Relaxed structures from a DFT study of interstitial N in a stack of monoclinic ZrO2(010) between TiN(001) electrodes with 5.5 more O per nm²

They can include metastable forms and reference structures, such as a clean host or a free molecule. Learned potentials proposed many of the starting structures, and made any amorphous part.

A periodic cell (N61O124Ti60Zr56), relaxed in r2SCAN:
301
Lattice="10.6607 0 0 3.6445 10.1684 0 0.5174 -0.2549 30.6042" pbc="T T T"
Ti 5.844 7.705 0.002
N 4.85 1.307 0.137
N 11.272 2.25 0.103
N 7.222 3.036 0.141
N 11.969 6.399 0.13
Ti 9.886 6.653 0.052
N 6.133 9.846 0.101
N 8.948 0.406 0.185
N 3.068 3.891 0.185
N 9.58 4.694 0.238
N 5.425 5.622 0.181
N 7.855 7.236 0.222
N 3.701 8.128 0.186
N 10.24 8.937 0.211
Ti 11.343 2.147 2.124
N 11.671 4.288 2.15
N 0.38 0.077 2.206
Ti 8.995 0.495 2.18
N 6.897 0.915 2.176
Ti 4.811 1.351 2.17
N 2.75 1.758 2.184
N 9.276 2.583 2.166
Ti 7.219 3.011 2.198
N 5.134 3.463 2.157
Ti 3.054 3.827 2.21
Ti 9.594 4.671 2.244
N 7.513 5.145 2.217
Ti 5.439 5.575 2.244
N 3.384 6.018 2.176
Ti 11.991 6.409 2.232
N 9.912 6.82 2.204
Ti 7.852 7.25 2.237
N 5.781 7.716 2.185
Ti 3.695 8.187 2.195
N 12.294 8.532 2.183
Ti 10.245 8.971 2.241
N 8.163 9.376 2.156
Ti 6.069 9.878 2.163
N 8.965 0.488 4.319
Ti 6.899 0.903 4.312
N 4.822 1.333 4.293
Ti 2.754 1.741 4.317
N 11.354 2.176 4.294
Ti 9.288 2.594 4.312
N 7.217 3.026 4.304
Ti 5.135 3.447 4.313
N 3.076 3.874 4.306
Ti 11.694 4.274 4.284
N 9.601 4.702 4.324
Ti 7.513 5.147 4.334
N 5.455 5.584 4.336
Ti 3.389 6.02 4.296
N 11.981 6.409 4.319
Ti 9.911 6.833 4.33
Ti 5.769 7.707 4.297
N 3.7 8.129 4.334
Ti 12.286 8.538 4.338
N 10.222 8.953 4.336
Ti 8.163 9.394 4.277
N 6.084 9.817 4.318
Ti 0.364 0.076 4.359
N 7.841 7.261 4.381
Ti 8.955 0.529 6.416
N 6.896 0.911 6.442
Ti 4.814 1.29 6.399
N 2.759 1.761 6.434
Ti 11.347 2.207 6.43
N 9.293 2.582 6.424
Ti 7.249 3.011 6.389
N 5.153 3.45 6.436
Ti 3.056 3.879 6.402
N 11.687 4.288 6.422
Ti 9.628 4.651 6.378
N 7.541 5.105 6.427
Ti 5.46 5.635 6.448
Ti 12.001 6.394 6.415
N 5.736 7.707 6.397
N 8.144 9.414 6.382
N 0.347 0.082 6.487
N 3.401 6.007 6.492
N 9.93 6.8 6.46
Ti 3.723 8.117 6.454
N 12.284 8.555 6.473
Ti 10.18 8.963 6.465
Ti 6.076 9.807 6.492
Ti 7.819 7.298 6.608
N 4.86 1.377 8.389
N 3.143 3.837 8.406
N 5.533 5.522 8.426
N 12.023 6.462 8.408
N 10.197 9.023 8.444
N 11.381 2.174 8.467
N 7.257 2.966 8.49
N 9.667 4.568 8.477
N 7.398 7.912 8.509
N 5.905 9.944 8.471
N 8.926 0.543 8.574
Ti 5.122 3.444 8.561
N 8.147 6.809 8.588
N 3.636 8.167 8.56
Ti 0.31 0.189 8.696
Ti 6.959 0.989 8.661
Ti 10.054 6.444 8.697
Ti 12.216 8.546 8.685
Ti 7.457 4.951 8.762
Ti 3.355 6.003 8.844
Ti 2.856 1.671 8.964
Ti 9.398 2.641 9.136
Ti 11.911 4.088 9.101
Ti 8.312 9.544 9.11
Ti 5.513 7.777 9.186
O 3.693 0.605 10.355
O 2.248 5.271 10.354
O 2.315 2.686 10.539
O 5.047 3.412 10.532
O 4.505 6.423 10.475
O 10.682 0.616 10.622
O 6.777 0.858 10.574
O 10.641 3.559 10.559
O 7.457 4.908 10.605
O 10.189 6.204 10.582
O 11.968 8.615 10.571
O 6.052 8.463 10.801
O 8.871 8.705 10.756
O 8.562 2.477 11.009
Zr 8.754 0.301 11.524
Zr 3.555 4.447 11.598
Zr 9.127 4.632 11.648
Zr 6.411 2.528 11.859
Zr 11.515 2.145 11.99
Zr 10.541 7.637 11.989
Zr 7.721 9.793 12.009
Zr 5.231 7.277 12.233
O 4.868 1.302 12.821
O 3.622 6.103 12.868
O 9.06 6.306 12.859
O 10.04 1.084 13.025
O 2.309 3.557 13.039
O 2.174 0.935 13.09
O 5.017 3.717 13.138
O 7.686 3.707 13.148
O 12.004 8.884 13.057
O 7.446 1.128 13.167
O 10.361 3.611 13.152
O 4.104 8.617 13.22
O 11.606 6.344 13.326
O 6.71 8.598 13.296
O 9.344 8.84 13.265
O 6.383 6.165 13.441
Zr 13.255 7.427 14.11
Zr 3.611 2.287 14.155
Zr 8.917 2.327 14.226
Zr 8.027 7.312 14.285
Zr 11.566 4.651 14.609
Zr 5.324 9.639 14.636
Zr 10.702 9.717 14.65
Zr 6.232 4.541 14.663
O 3.411 0.592 15.319
O 2.548 5.724 15.345
O 8.693 0.651 15.429
O 7.895 5.66 15.45
O 2.127 3.216 15.685
O 4.78 3.199 15.68
O 10.137 3.25 15.7
O 3.884 8.308 15.714
O 11.889 8.318 15.701
O 7.464 3.168 15.765
O 6.551 8.305 15.802
O 9.243 8.296 15.751
O 0.743 0.654 15.993
O 6.042 0.652 16.009
O 10.578 5.716 16.038
O 5.241 5.683 16.069
Zr 3.538 4.613 16.765
Zr 8.901 4.583 16.842
Zr 8.004 9.686 16.805
Zr 13.355 9.69 16.794
Zr 11.524 2.329 17.222
Zr 10.65 7.411 17.241
Zr 6.172 2.312 17.254
Zr 5.303 7.393 17.253
O 4.456 1.232 17.948
O 3.584 6.316 17.938
O 9.814 1.244 17.952
O 8.957 6.315 17.967
O 2.286 3.705 18.26
O 4.951 3.707 18.34
O 7.621 3.699 18.309
O 10.297 3.709 18.349
O 6.763 8.789 18.308
O 12.091 8.787 18.263
O 4.093 8.799 18.355
O 9.425 8.802 18.356
O 1.801 1.227 18.661
O 7.127 1.223 18.677
O 6.264 6.315 18.701
O 11.597 6.322 18.696
Zr 3.508 2.32 19.398
Zr 8.854 2.305 19.408
Zr 7.99 7.398 19.412
Zr 13.322 7.403 19.404
Zr 6.225 4.595 19.849
Zr 11.556 4.606 19.843
Zr 5.372 9.684 19.846
Zr 10.695 9.68 19.847
O 3.45 0.597 20.547
O 8.778 0.591 20.547
O 2.628 5.673 20.539
O 7.95 5.669 20.549
O 2.122 3.21 20.943
O 4.788 3.202 20.883
O 10.111 3.209 20.881
O 3.937 8.286 20.891
O 9.264 8.284 20.893
O 11.929 8.286 20.939
O 7.455 3.208 20.979
O 6.597 8.288 20.957
O 0.764 0.607 21.27
O 6.12 0.588 21.294
O 5.294 5.667 21.314
O 10.613 5.672 21.304
Zr 3.569 4.591 22.011
Zr 8.894 4.589 22.026
Zr 8.031 9.673 22.009
Zr 13.376 9.681 22.003
Zr 6.183 2.321 22.449
Zr 11.505 2.334 22.438
Zr 10.657 7.397 22.438
Zr 5.337 7.388 22.462
O 4.485 1.212 23.155
O 9.8 1.222 23.195
O 3.613 6.304 23.162
O 8.934 6.318 23.159
O 2.3 3.717 23.495
O 10.305 3.718 23.539
O 4.083 8.773 23.531
O 6.756 8.768 23.493
O 9.422 8.78 23.54
O 12.085 8.791 23.47
O 4.975 3.697 23.558
O 7.65 3.707 23.552
O 1.822 1.225 23.805
O 7.155 1.259 23.881
O 6.263 6.292 23.931
O 11.627 6.307 23.877
Zr 3.516 2.301 24.588
Zr 7.965 7.366 24.618
Zr 13.298 7.373 24.596
Zr 8.887 2.328 24.651
Zr 5.304 9.725 25.021
Zr 10.667 9.713 24.979
Zr 6.273 4.561 25.109
Zr 11.599 4.62 25.081
O 3.325 0.612 25.743
O 7.915 5.716 25.837
O 8.63 0.699 25.885
O 2.612 5.684 25.881
O 4.832 3.128 26.082
O 2.188 3.169 26.134
O 10.217 3.277 26.056
O 3.835 8.303 26.054
O 9.19 8.287 26.095
O 11.879 8.384 26.086
O 6.482 8.338 26.183
O 5.866 0.538 26.336
O 11.235 0.675 26.306
O 7.525 3.235 26.307
O 10.563 5.843 26.396
O 5.191 5.607 26.461
Zr 7.88 9.652 27.22
Zr 13.307 9.679 27.245
Zr 3.613 4.417 27.276
Zr 9.084 4.674 27.273
Zr 5.118 7.337 27.524
Zr 6.222 2.107 27.554
Zr 11.563 2.253 27.634
Zr 10.581 7.645 27.591
O 4.433 1.146 28.373
O 4.2 8.925 28.465
O 10.032 3.312 28.578
O 2.066 3.785 28.625
O 12.264 8.374 28.629
O 2.095 0.797 28.652
O 7.45 0.943 28.674
O 10.218 0.982 28.695
O 5.296 3.514 28.698
O 3.901 5.988 28.663
O 9.148 8.795 28.666
O 7.771 4.841 28.76
O 10.143 6.158 28.807
O 6.584 7.622 28.782
Ti 0.773 -0.114 29.957
Ti 3.362 1.242 30.043
Ti 9.808 2.398 30.257
Ti 7.402 0.753 30.474
Ti 12.307 4.01 30.517
Ti 7.972 4.882 30.515
Ti 12.69 8.295 30.533
Ti 5.537 3.332 30.567
Ti 3.904 5.884 30.566
Ti 8.819 9.03 30.583

A periodic cell (N61O124Ti60Zr56), relaxed in r2SCAN:
301
Lattice="10.6607 0 0 3.6445 10.1684 0 0.5174 -0.2549 30.6042" pbc="T T T"
Ti 5.796 7.75 0.017
N 4.799 1.353 0.149
N 11.198 2.304 0.115
N 11.916 6.439 0.141
Ti 9.828 6.702 0.074
N 6.088 9.881 0.108
N 8.896 0.462 0.197
N 7.171 3.08 0.158
N 3.009 3.953 0.192
N 9.52 4.737 0.25
N 5.371 5.666 0.183
N 7.807 7.284 0.226
N 3.631 8.19 0.189
N 10.186 8.986 0.233
Ti 11.279 2.2 2.097
N 0.319 0.131 2.22
Ti 8.936 0.545 2.205
N 6.833 0.969 2.192
Ti 4.753 1.387 2.176
N 2.683 1.815 2.194
N 9.222 2.635 2.198
Ti 7.154 3.067 2.214
N 5.07 3.518 2.164
Ti 2.987 3.886 2.221
N 11.607 4.334 2.169
Ti 9.545 4.705 2.242
N 7.451 5.191 2.223
Ti 5.373 5.636 2.241
N 3.323 6.07 2.182
Ti 11.926 6.467 2.243
N 9.857 6.864 2.208
N 5.714 7.762 2.189
Ti 3.646 8.226 2.204
N 12.232 8.583 2.193
N 8.102 9.432 2.172
Ti 6.005 9.924 2.187
Ti 7.782 7.306 2.269
Ti 10.172 9.039 2.261
N 8.9 0.553 4.335
Ti 6.841 0.993 4.33
N 4.749 1.402 4.293
Ti 2.664 1.81 4.324
N 11.29 2.234 4.322
Ti 9.247 2.655 4.337
N 7.163 3.086 4.318
Ti 5.073 3.514 4.306
N 3.006 3.933 4.332
Ti 11.609 4.352 4.306
Ti 7.472 5.191 4.339
N 5.387 5.633 4.345
Ti 3.298 6.067 4.301
Ti 9.848 6.872 4.313
N 7.768 7.32 4.341
Ti 5.68 7.75 4.307
N 10.154 9.019 4.317
Ti 8.072 9.463 4.327
N 6.008 9.868 4.311
Ti 0.3 0.141 4.364
N 9.537 4.77 4.353
N 11.908 6.471 4.354
N 3.629 8.182 4.354
Ti 12.232 8.589 4.365
Ti 8.907 0.616 6.419
Ti 4.755 1.438 6.386
N 2.696 1.798 6.404
Ti 7.201 3.103 6.401
N 5.109 3.51 6.426
Ti 2.99 3.959 6.433
N 11.627 4.36 6.448
N 7.488 5.201 6.441
N 9.816 6.922 6.441
Ti 7.759 7.277 6.406
Ti 10.125 9.032 6.363
Ti 5.95 9.865 6.432
N 0.277 0.127 6.477
N 6.832 0.991 6.452
N 9.256 2.667 6.488
Ti 9.588 4.758 6.496
Ti 5.347 5.655 6.509
N 3.296 6.046 6.464
Ti 11.893 6.457 6.473
N 5.673 7.733 6.472
Ti 3.625 8.094 6.498
N 12.198 8.634 6.474
N 8.05 9.458 6.465
Ti 11.313 2.282 6.607
N 4.81 1.457 8.354
N 3.16 3.616 8.447
N 5.54 5.518 8.417
N 10.067 9.123 8.433
N 5.896 9.812 8.447
N 11.33 2.075 8.481
N 7.21 3.075 8.513
N 9.511 4.736 8.478
N 11.697 6.726 8.534
N 7.725 7.349 8.485
N 3.559 8.245 8.549
Ti 8.03 9.496 8.52
N 8.857 0.635 8.61
Ti 5.211 3.498 8.617
Ti 12.057 8.753 8.564
Ti 6.783 0.989 8.71
Ti 7.492 5.201 8.732
Ti 0.283 0.15 8.764
Ti 9.242 2.663 9.046
Ti 9.652 7.219 9.039
Ti 5.719 7.701 8.985
Ti 2.831 1.653 9.085
N 2.71 4.578 9.285
Ti 11.339 4.907 9.424
Ti 2.914 6.532 9.42
O 3.844 0.318 10.185
O 5.054 3.467 10.538
O 10.178 6.012 10.548
O 4.447 6.519 10.518
O 12.05 8.618 10.525
O 6.64 0.741 10.621
O 10.592 3.53 10.583
O 7.483 5.139 10.554
O 6.359 8.193 10.642
O 10.704 0.506 10.651
O 2.457 2.412 10.731
O 9.238 8.194 10.682
O 8.439 2.46 10.913
O 12.555 5.919 10.972
Zr 8.746 0.264 11.505
Zr 3.443 4.511 11.537
Zr 9.021 4.534 11.677
Zr 8.129 9.517 11.735
Zr 6.284 2.414 11.905
Zr 11.517 2.12 12.013
Zr 10.879 7.394 11.997
Zr 5.387 7.291 12.204
O 4.789 1.163 12.729
O 3.787 6.083 12.912
O 9.205 6.188 12.873
O 9.983 1.079 12.963
O 2.286 3.62 13.028
O 12.203 8.8 13.046
O 4.974 3.646 13.12
O 7.632 3.631 13.109
O 7.436 1.052 13.177
O 10.345 3.576 13.186
O 4.286 8.596 13.237
O 6.926 8.66 13.167
O 9.596 8.702 13.181
O 2.015 1.06 13.329
O 6.488 6.162 13.424
O 11.712 6.303 13.511
Zr 3.61 2.243 14.112
Zr 8.925 2.285 14.237
Zr 8.159 7.274 14.228
Zr 13.431 7.365 14.163
Zr 6.255 4.518 14.642
Zr 11.623 4.57 14.641
Zr 5.457 9.621 14.649
Zr 10.812 9.623 14.635
O 3.534 0.553 15.315
O 8.794 0.593 15.405
O 2.642 5.65 15.383
O 7.977 5.604 15.397
O 2.181 3.148 15.696
O 7.492 3.138 15.74
O 4.829 3.154 15.661
O 10.173 3.179 15.718
O 9.348 8.244 15.707
O 3.987 8.255 15.731
O 12 8.263 15.73
O 6.67 8.239 15.762
O 6.158 0.575 16.017
O 0.843 0.572 16.053
O 5.323 5.642 16.072
O 10.655 5.643 16.092
Zr 3.608 4.554 16.779
Zr 8.946 4.554 16.832
Zr 8.098 9.635 16.784
Zr 13.433 9.644 16.805
Zr 6.223 2.262 17.231
Zr 11.572 2.282 17.227
Zr 5.381 7.361 17.241
Zr 10.726 7.363 17.241
O 4.505 1.189 17.928
O 3.663 6.275 17.949
O 9.855 1.202 17.953
O 9 6.288 17.952
O 2.335 3.666 18.266
O 5.008 3.658 18.342
O 7.667 3.66 18.294
O 6.822 8.754 18.287
O 9.491 8.759 18.346
O 12.156 8.751 18.279
O 10.341 3.668 18.36
O 4.158 8.756 18.361
O 1.844 1.198 18.685
O 7.169 1.193 18.683
O 6.322 6.279 18.701
O 11.652 6.286 18.708
Zr 3.562 2.277 19.39
Zr 8.897 2.275 19.401
Zr 8.043 7.365 19.402
Zr 13.385 7.36 19.401
Zr 6.27 4.561 19.843
Zr 11.6 4.566 19.845
Zr 10.748 9.647 19.844
Zr 5.419 9.65 19.846
O 3.504 0.558 20.54
O 8.823 0.562 20.547
O 2.673 5.635 20.541
O 8.001 5.635 20.539
O 2.165 3.172 20.948
O 4.828 3.17 20.884
O 10.149 3.177 20.889
O 3.981 8.254 20.895
O 9.309 8.256 20.889
O 11.976 8.255 20.947
O 7.495 3.178 20.978
O 6.642 8.254 20.953
O 0.81 0.571 21.28
O 6.167 0.555 21.302
O 5.338 5.634 21.315
O 10.657 5.638 21.311
Zr 3.606 4.559 22.009
Zr 8.929 4.561 22.024
Zr 8.072 9.645 22.008
Zr 13.412 9.654 22.003
Zr 6.213 2.296 22.443
Zr 11.533 2.31 22.434
Zr 10.691 7.373 22.431
Zr 5.368 7.363 22.453
O 4.509 1.19 23.154
O 9.825 1.199 23.198
O 3.64 6.279 23.157
O 8.958 6.295 23.152
O 2.323 3.699 23.499
O 10.331 3.693 23.546
O 4.112 8.747 23.531
O 6.783 8.747 23.488
O 9.451 8.754 23.541
O 12.113 8.772 23.475
O 5.001 3.672 23.561
O 7.673 3.687 23.555
O 1.846 1.205 23.808
O 7.178 1.239 23.885
O 6.284 6.273 23.935
O 11.648 6.288 23.884
Zr 3.534 2.285 24.584
Zr 8.906 2.309 24.648
Zr 7.988 7.344 24.605
Zr 13.325 7.348 24.588
Zr 5.32 9.709 25.018
Zr 10.691 9.696 24.979
Zr 6.282 4.544 25.112
Zr 11.612 4.602 25.084
O 3.341 0.596 25.741
O 7.931 5.703 25.834
O 8.642 0.686 25.889
O 2.63 5.669 25.878
O 4.827 3.121 26.084
O 2.191 3.153 26.144
O 10.211 3.274 26.064
O 3.855 8.287 26.052
O 9.211 8.269 26.095
O 11.904 8.364 26.09
O 6.501 8.32 26.179
O 5.885 0.526 26.34
O 11.247 0.668 26.3
O 7.52 3.225 26.32
O 10.584 5.827 26.414
O 5.212 5.588 26.483
Zr 7.899 9.633 27.195
Zr 13.323 9.663 27.232
Zr 3.61 4.414 27.288
Zr 9.074 4.679 27.28
Zr 5.127 7.331 27.526
Zr 6.193 2.114 27.56
Zr 11.538 2.259 27.63
Zr 10.597 7.63 27.587
O 4.41 1.113 28.372
O 4.214 8.94 28.457
O 10.004 3.321 28.589
O 2.021 3.82 28.621
O 12.246 8.404 28.648
O 2.052 0.849 28.677
O 7.411 0.983 28.706
O 10.181 0.981 28.682
O 5.236 3.513 28.702
O 3.875 6.012 28.662
O 9.151 8.791 28.67
O 7.738 4.864 28.757
O 10.114 6.174 28.817
O 6.572 7.658 28.795
Ti 0.725 -0.093 29.953
Ti 3.341 1.249 30.043
Ti 9.755 2.419 30.253
Ti 7.351 0.798 30.501
Ti 12.257 4.064 30.497
Ti 7.922 4.923 30.514
Ti 12.647 8.345 30.549
Ti 8.777 9.042 30.542
Ti 5.481 3.377 30.587
Ti 3.847 5.929 30.567

A periodic cell (N61O124Ti60Zr56), relaxed in r2SCAN:
301
Lattice="10.6607 0 0 3.6445 10.1684 0 0.5174 -0.2549 30.6042" pbc="T T T"
N 4.843 1.369 0.14
N 11.239 2.315 0.103
N 7.218 3.09 0.146
N 11.962 6.451 0.124
Ti 9.871 6.721 0.063
N 6.137 9.894 0.099
N 8.939 0.477 0.191
N 3.057 3.974 0.181
N 9.574 4.747 0.237
N 5.417 5.682 0.168
N 7.849 7.302 0.21
N 3.683 8.2 0.176
N 10.23 9.002 0.223
Ti 11.333 2.207 2.081
N 5.12 3.533 2.147
N 0.368 0.147 2.204
Ti 8.983 0.55 2.197
N 6.887 0.981 2.185
Ti 4.803 1.408 2.175
N 2.731 1.837 2.178
N 9.271 2.651 2.197
Ti 7.199 3.083 2.201
Ti 3.046 3.897 2.193
N 11.66 4.35 2.152
Ti 9.584 4.722 2.218
N 7.507 5.203 2.199
Ti 5.432 5.651 2.234
N 3.372 6.084 2.176
Ti 11.982 6.483 2.211
N 9.909 6.877 2.191
N 5.768 7.782 2.172
Ti 3.697 8.25 2.186
N 12.283 8.591 2.178
N 8.155 9.448 2.161
Ti 6.059 9.942 2.181
Ti 7.833 7.321 2.254
Ti 10.224 9.048 2.254
Ti 0.35 0.158 4.349
N 8.951 0.567 4.338
Ti 6.896 1.008 4.321
N 4.805 1.419 4.278
Ti 2.721 1.841 4.31
N 11.337 2.247 4.303
Ti 9.288 2.663 4.327
N 7.215 3.098 4.309
Ti 5.13 3.521 4.296
N 3.062 3.951 4.327
Ti 11.657 4.348 4.288
N 9.591 4.779 4.335
Ti 7.532 5.203 4.311
N 5.449 5.653 4.307
Ti 3.367 6.083 4.297
Ti 9.911 6.879 4.287
N 7.825 7.345 4.321
Ti 5.736 7.795 4.298
N 3.686 8.198 4.336
Ti 12.293 8.607 4.338
N 10.213 9.034 4.319
Ti 8.131 9.488 4.318
N 6.065 9.901 4.288
N 11.969 6.484 4.354
N 11.651 4.32 6.32
Ti 8.955 0.602 6.429
Ti 4.823 1.46 6.354
N 2.747 1.854 6.417
Ti 7.246 3.111 6.404
N 5.163 3.538 6.419
N 7.535 5.227 6.429
Ti 5.457 5.675 6.383
N 3.422 6.061 6.404
N 9.869 6.928 6.38
Ti 7.859 7.322 6.381
N 5.743 7.787 6.436
Ti 10.214 9.04 6.374
Ti 6.003 9.915 6.387
N 0.327 0.139 6.474
N 6.891 1.004 6.45
N 9.299 2.678 6.505
Ti 3.062 3.951 6.506
Ti 9.609 4.78 6.503
Ti 11.919 6.455 6.54
Ti 3.655 8.141 6.485
N 12.265 8.63 6.485
N 8.115 9.5 6.451
Ti 11.357 2.307 6.59
N 12.384 5.834 8.328
N 4.848 1.492 8.366
N 5.539 5.636 8.39
N 5.96 9.918 8.403
N 11.415 2.094 8.475
N 7.264 3.098 8.506
N 3.306 3.862 8.501
N 9.49 4.814 8.468
N 7.788 7.42 8.455
N 3.663 8.14 8.548
N 10.123 9.143 8.453
Ti 8.067 9.617 8.508
N 8.911 0.643 8.631
Ti 5.198 3.443 8.616
N 11.534 6.871 8.59
Ti 7.499 5.196 8.716
Ti 12.155 8.751 8.709
Ti 0.345 0.167 8.784
Ti 6.853 0.992 8.757
Ti 3.674 6.023 8.84
Ti 5.808 7.893 8.78
Ti 2.812 1.81 9.041
Ti 9.253 2.691 8.991
Ti 9.591 7.279 9.129
Ti 11.28 4.918 9.62
O 3.779 0.366 10.2
O 10.432 3.419 10.516
O 7.473 5.185 10.534
O 6.639 0.709 10.633
O 5.141 3.37 10.562
O 4.282 6.065 10.598
O 6.127 8.126 10.56
O 11.998 8.626 10.616
O 10.715 0.514 10.67
O 2.448 2.495 10.737
O 10.138 6.035 10.667
O 9.132 8.241 10.737
O 12.506 5.19 10.9
O 8.344 2.444 11.016
Zr 8.744 0.278 11.549
Zr 3.516 4.358 11.608
Zr 8.942 4.509 11.712
Zr 7.98 9.557 11.768
Zr 6.292 2.358 11.944
Zr 11.511 2.121 12.033
Zr 5.259 7.18 12.148
Zr 10.702 7.477 12.115
O 4.756 1.121 12.777
O 9.116 6.183 12.943
O 9.984 1.061 13.014
O 3.716 6 12.987
O 2.266 3.518 13.14
O 6.802 8.594 13.135
O 12.103 8.793 13.113
O 7.416 1.026 13.223
O 4.953 3.577 13.164
O 7.6 3.632 13.163
O 10.319 3.567 13.162
O 4.192 8.521 13.194
O 9.468 8.728 13.238
O 2.009 0.97 13.268
O 6.4 6.122 13.407
O 11.673 6.259 13.441
Zr 3.566 2.187 14.17
Zr 13.358 7.326 14.163
Zr 8.892 2.269 14.262
Zr 8.039 7.266 14.26
Zr 11.581 4.546 14.644
Zr 5.364 9.569 14.618
Zr 6.193 4.5 14.669
Zr 10.747 9.624 14.687
O 3.436 0.505 15.342
O 2.544 5.643 15.427
O 7.873 5.609 15.444
O 8.719 0.594 15.454
O 2.132 3.125 15.739
O 4.773 3.136 15.698
O 10.131 3.174 15.715
O 3.918 8.236 15.72
O 9.272 8.232 15.736
O 7.446 3.126 15.762
O 6.586 8.214 15.756
O 11.932 8.25 15.752
O 0.772 0.558 16.025
O 6.071 0.581 16.026
O 5.237 5.63 16.073
O 10.573 5.643 16.065
Zr 3.545 4.538 16.8
Zr 8.895 4.545 16.838
Zr 8.033 9.618 16.805
Zr 13.383 9.623 16.814
Zr 11.527 2.251 17.24
Zr 6.175 2.253 17.256
Zr 5.325 7.337 17.252
Zr 10.671 7.341 17.253
O 4.465 1.17 17.955
O 9.822 1.176 17.973
O 3.621 6.256 17.972
O 8.963 6.262 17.977
O 2.291 3.647 18.293
O 7.625 3.648 18.31
O 6.774 8.732 18.293
O 12.111 8.733 18.294
O 4.962 3.646 18.358
O 10.299 3.649 18.357
O 4.114 8.74 18.361
O 9.444 8.742 18.36
O 1.815 1.171 18.68
O 7.137 1.174 18.685
O 6.287 6.26 18.698
O 11.618 6.262 18.702
Zr 3.523 2.265 19.409
Zr 8.86 2.262 19.41
Zr 13.34 7.349 19.414
Zr 8.003 7.352 19.416
Zr 11.563 4.548 19.849
Zr 6.235 4.549 19.853
Zr 5.381 9.633 19.854
Zr 10.711 9.632 19.851
O 3.459 0.547 20.556
O 8.783 0.554 20.561
O 2.628 5.627 20.558
O 7.958 5.628 20.556
O 4.796 3.16 20.895
O 10.119 3.166 20.891
O 3.947 8.246 20.899
O 9.275 8.245 20.898
O 2.134 3.161 20.956
O 7.465 3.168 20.983
O 6.609 8.241 20.954
O 11.942 8.244 20.951
O 6.131 0.549 21.3
O 0.775 0.565 21.277
O 5.3 5.63 21.312
O 10.62 5.632 21.306
Zr 3.578 4.553 22.016
Zr 8.904 4.554 22.029
Zr 8.045 9.637 22.013
Zr 13.384 9.648 22.007
Zr 11.512 2.298 22.442
Zr 10.668 7.36 22.438
Zr 6.192 2.285 22.45
Zr 5.345 7.352 22.461
O 4.499 1.176 23.167
O 9.813 1.188 23.208
O 3.627 6.269 23.169
O 8.945 6.284 23.162
O 2.308 3.688 23.504
O 10.316 3.687 23.544
O 4.093 8.74 23.534
O 6.764 8.739 23.488
O 9.433 8.745 23.547
O 12.094 8.765 23.476
O 4.985 3.664 23.564
O 7.658 3.678 23.558
O 1.842 1.194 23.802
O 7.17 1.23 23.881
O 6.277 6.262 23.927
O 11.643 6.279 23.876
Zr 3.527 2.277 24.592
Zr 7.975 7.343 24.611
Zr 13.313 7.35 24.594
Zr 8.896 2.307 24.654
Zr 5.311 9.705 25.018
Zr 10.677 9.691 24.978
Zr 6.277 4.539 25.11
Zr 11.607 4.598 25.08
O 3.331 0.59 25.754
O 7.922 5.698 25.832
O 8.629 0.686 25.893
O 2.621 5.669 25.882
O 4.829 3.119 26.085
O 2.194 3.154 26.138
O 10.214 3.271 26.059
O 3.85 8.287 26.056
O 9.197 8.263 26.104
O 11.9 8.365 26.082
O 6.494 8.313 26.163
O 5.873 0.516 26.338
O 11.244 0.672 26.295
O 7.523 3.222 26.315
O 10.578 5.831 26.399
O 5.207 5.598 26.469
Zr 7.884 9.617 27.212
Zr 13.321 9.671 27.237
Zr 3.615 4.42 27.279
Zr 9.083 4.682 27.271
Zr 6.207 2.097 27.55
Zr 5.131 7.338 27.523
Zr 11.556 2.261 27.627
Zr 10.606 7.638 27.587
O 4.427 1.116 28.372
O 4.224 8.948 28.45
O 10.023 3.329 28.579
O 2.047 3.821 28.615
O 12.265 8.405 28.638
O 2.076 0.847 28.668
O 7.443 0.983 28.693
O 10.204 0.991 28.679
O 5.276 3.513 28.694
O 3.903 6.012 28.657
O 9.182 8.811 28.668
O 7.763 4.886 28.753
O 10.144 6.177 28.809
O 6.604 7.703 28.765
Ti 0.754 -0.084 29.944
Ti 3.374 1.262 30.037
Ti 9.79 2.43 30.244
Ti 7.394 0.805 30.491
Ti 12.294 4.081 30.499
Ti 7.965 4.942 30.508
Ti 8.822 9.07 30.542
Ti 5.533 3.387 30.565
Ti 3.899 5.935 30.561
Ti 6.366 7.516 30.599
Ti 12.685 8.35 30.552
